Relaxed structures: Pm-3m FeNi3(110) on P21/c HfO2(10-1)

2 cells of FeNi3(110) on 1 of HfO2(10-1), with [1-10] along [010]; the film is strained by +4.3% and −4.4% in the plane and +0.0% along its normal. The learned potential PET-MAD placed the film on the substrate, for up to three pairs of terminations. DFT then relaxed up to 6 Å on each side of the interface, with the rest of the substrate held and the rest of the film rigid, and the same atoms of each slab alone.

The interface (10 Fe, 20 Hf, 30 Ni and 40 O atoms), relaxed in r2SCAN+rVV10:
100
Lattice="5.1704 0 0 0 6.7011 0 0 0 46.08" pbc="T T F"
O 4.761 5.865 7.026
O 3.947 2.889 7.934
Hf 4.998 0.942 7.963
O 1.231 2.549 8.147
Hf 0.091 4.399 8.342
O 0.968 6.367 8.985
O 3.497 0.722 9.193
Hf 2.743 2.687 9.632
O 3.851 4.677 9.836
O 1.332 4.205 10.174
Hf 2.378 6.146 10.386
O 1.713 1.393 10.914
O 4.292 2.514 11.107
Hf 4.954 4.398 11.751
O 3.93 6.389 11.903
O 1.254 5.922 12.172
Hf 0.209 1.22 12.278
O 0.848 3.136 12.943
O 3.433 4.235 13.105
Hf 2.799 6.173 13.74
O 3.837 1.446 13.88
O 1.334 0.967 14.143
Hf 2.371 2.941 14.283
O 1.737 4.879 14.917
O 4.323 5.977 15.08
Hf 4.956 1.214 15.714
O 3.919 3.188 15.854
O 1.252 2.709 16.117
Hf 0.214 4.683 16.257
O 0.848 6.621 16.892
O 3.433 1.018 17.054
Hf 2.799 2.956 17.689
O 3.837 4.93 17.829
O 1.334 4.452 18.091
Hf 2.371 6.426 18.232
O 1.737 1.662 18.866
O 4.323 2.761 19.029
Hf 4.956 4.698 19.663
O 3.919 6.673 19.803
O 1.252 6.194 20.066
Hf 0.214 1.467 20.206
O 0.848 3.404 20.84
O 3.433 4.503 21.003
Hf 2.781 6.429 21.661
O 3.861 1.692 21.819
O 1.331 1.235 22.038
Hf 2.367 3.206 22.165
O 1.649 5.111 22.731
O 4.171 6.277 23.167
Hf 4.991 1.472 23.667
O 3.907 3.411 23.786
O 1.29 2.998 24.005
Hf 0.206 4.946 24.207
O 1.056 0.121 24.585
O 3.775 1.377 25.356
Hf 2.77 3.253 25.599
O 3.833 5.11 25.782
O 1.31 4.745 25.984
Hf 2.432 6.676 26.073
O 1.467 1.866 26.323
Fe 1.035 4.813 27.931
Ni 3.72 4.822 27.869
Ni 3.742 1.675 28.008
Fe 1.045 1.705 28.072
Ni 2.37 6.59 28.965
Ni 5.003 6.585 29.07
Ni 2.41 3.288 29.198
Ni 4.976 3.296 29.257
Fe 3.683 1.541 30.379
Ni 1.11 1.564 30.429
Ni 1.117 4.973 30.395
Fe 3.678 4.993 30.361
Ni 2.403 3.269 31.659
Ni 4.986 3.271 31.673
Ni 2.391 6.616 31.661
Ni 4.994 6.612 31.664
Fe 1.106 1.597 32.912
Ni 3.692 1.591 32.901
Fe 1.109 4.937 32.903
Ni 3.691 4.943 32.902
Ni 2.4 3.267 34.161
Ni 4.985 3.267 34.161
Ni 2.4 6.617 34.161
Ni 4.985 6.617 34.161
Ni 1.107 1.592 35.401
Fe 3.692 1.592 35.401
Ni 1.107 4.942 35.401
Fe 3.692 4.942 35.401
Ni 2.4 3.267 36.64
Ni 4.985 3.267 36.64
Ni 2.4 6.617 36.64
Ni 4.985 6.617 36.64
Fe 1.107 1.592 37.88
Ni 3.692 1.592 37.88
Fe 1.107 4.942 37.88
Ni 3.692 4.942 37.88
Ni 2.4 3.267 39.119
Ni 4.985 3.267 39.119
Ni 2.4 6.617 39.119
Ni 4.985 6.617 39.119

The slab of P21/c HfO2(10-1) alone (20 Hf and 40 O atoms), relaxed in r2SCAN+rVV10:
60
Lattice="5.1704 0 0 0 6.7011 0 0 0 33.6" pbc="T T F"
O 4.761 5.865 6.85
Hf 4.998 0.942 7.787
O 3.947 2.889 7.758
O 1.231 2.549 7.971
Hf 0.091 4.399 8.166
O 0.968 6.367 8.809
O 3.497 0.722 9.017
Hf 2.743 2.687 9.457
O 3.851 4.677 9.661
O 1.332 4.205 9.998
Hf 2.378 6.146 10.21
O 1.713 1.393 10.738
O 4.292 2.514 10.931
Hf 4.954 4.398 11.575
O 3.93 6.389 11.727
O 1.254 5.922 11.996
Hf 0.209 1.22 12.103
O 0.848 3.136 12.767
O 3.433 4.235 12.93
Hf 2.799 6.173 13.564
O 3.837 1.446 13.704
O 1.334 0.967 13.967
Hf 2.371 2.941 14.107
O 1.737 4.879 14.741
O 4.323 5.977 14.904
Hf 4.956 1.214 15.539
O 3.919 3.188 15.679
O 1.252 2.709 15.941
Hf 0.214 4.683 16.081
O 0.848 6.621 16.716
O 3.433 1.018 16.878
Hf 2.799 2.956 17.513
O 3.837 4.93 17.653
O 1.334 4.452 17.916
Hf 2.371 6.426 18.056
O 1.737 1.662 18.69
O 4.323 2.761 18.853
Hf 4.956 4.698 19.487
O 3.919 6.673 19.628
O 1.252 6.194 19.89
Hf 0.214 1.467 20.03
O 0.848 3.404 20.665
O 3.433 4.503 20.828
Hf 2.801 6.428 21.489
O 3.831 1.727 21.58
O 1.344 1.25 21.872
Hf 2.373 3.245 22.013
O 1.754 5.147 22.701
O 4.368 6.23 22.776
Hf 4.961 1.486 23.369
O 3.922 3.433 23.599
O 1.243 2.971 23.911
Hf 0.153 4.955 24.117
O 3.381 1.227 24.582
O 0.805 0.239 24.653
Hf 2.671 3.241 25.396
O 3.807 5.108 25.587
Hf 2.406 -0.001 25.778
O 1.366 4.74 25.809
O 2.289 1.775 26.732

The strained slab of Pm-3m FeNi3(110) alone (10 Fe and 30 Ni atoms), relaxed in r2SCAN+rVV10:
40
Lattice="5.1704 0 0 0 6.7011 0 0 0 25.6" pbc="T T F"
Fe 1.107 1.586 7.266
Ni 3.692 1.586 7.277
Fe 1.107 4.936 7.266
Ni 3.692 4.936 7.277
Ni 2.394 3.261 8.373
Ni 4.991 3.261 8.374
Ni 2.394 6.612 8.373
Ni 4.991 6.612 8.374
Ni 1.107 1.586 9.655
Fe 3.692 1.586 9.675
Ni 1.107 4.936 9.655
Fe 3.692 4.936 9.675
Ni 2.396 3.261 10.92
Ni 4.989 3.261 10.92
Ni 2.396 6.612 10.92
Ni 4.989 6.612 10.92
Fe 1.107 1.586 12.169
Ni 3.692 1.586 12.168
Fe 1.107 4.936 12.169
Ni 3.692 4.936 12.168
Ni 2.4 3.261 13.42
Ni 4.985 3.261 13.42
Ni 2.4 6.612 13.42
Ni 4.985 6.612 13.42
Ni 1.107 1.586 14.659
Fe 3.692 1.586 14.659
Ni 1.107 4.936 14.659
Fe 3.692 4.936 14.659
Ni 2.4 3.261 15.899
Ni 4.985 3.261 15.899
Ni 2.4 6.612 15.899
Ni 4.985 6.612 15.899
Fe 1.107 1.586 17.139
Ni 3.692 1.586 17.139
Fe 1.107 4.936 17.139
Ni 3.692 4.936 17.139
Ni 2.4 3.261 18.378
Ni 4.985 3.261 18.378
Ni 2.4 6.612 18.378
Ni 4.985 6.612 18.378

The strained slab of Pm-3m FeNi3(110) alone (10 Fe and 30 Ni atoms), relaxed in r2SCAN+rVV10:
40
Lattice="5.1704 0 0 0 6.7011 0 0 0 25.6" pbc="T T F"
Ni 1.41 1.602 7.266
Ni 3.97 1.602 7.266
Ni 1.41 4.953 7.266
Ni 3.97 4.953 7.266
Ni 0.105 3.277 8.427
Fe 2.69 3.277 8.386
Ni 0.105 6.628 8.427
Fe 2.69 6.628 8.386
Ni 1.399 1.602 9.683
Ni 3.981 1.602 9.683
Ni 1.399 4.953 9.683
Ni 3.981 4.953 9.683
Fe 0.105 3.277 10.917
Ni 2.69 3.277 10.928
Fe 0.105 6.628 10.917
Ni 2.69 6.628 10.928
Ni 1.395 1.602 12.171
Ni 3.985 1.602 12.171
Ni 1.395 4.953 12.171
Ni 3.985 4.953 12.171
Ni 0.105 3.277 13.42
Fe 2.69 3.277 13.42
Ni 0.105 6.628 13.42
Fe 2.69 6.628 13.42
Ni 1.397 1.602 14.659
Ni 3.983 1.602 14.659
Ni 1.397 4.953 14.659
Ni 3.983 4.953 14.659
Fe 0.105 3.277 15.899
Ni 2.69 3.277 15.899
Fe 0.105 6.628 15.899
Ni 2.69 6.628 15.899
Ni 1.397 1.602 17.139
Ni 3.983 1.602 17.139
Ni 1.397 4.953 17.139
Ni 3.983 4.953 17.139
Ni 0.105 3.277 18.378
Fe 2.69 3.277 18.378
Ni 0.105 6.628 18.378
Fe 2.69 6.628 18.378
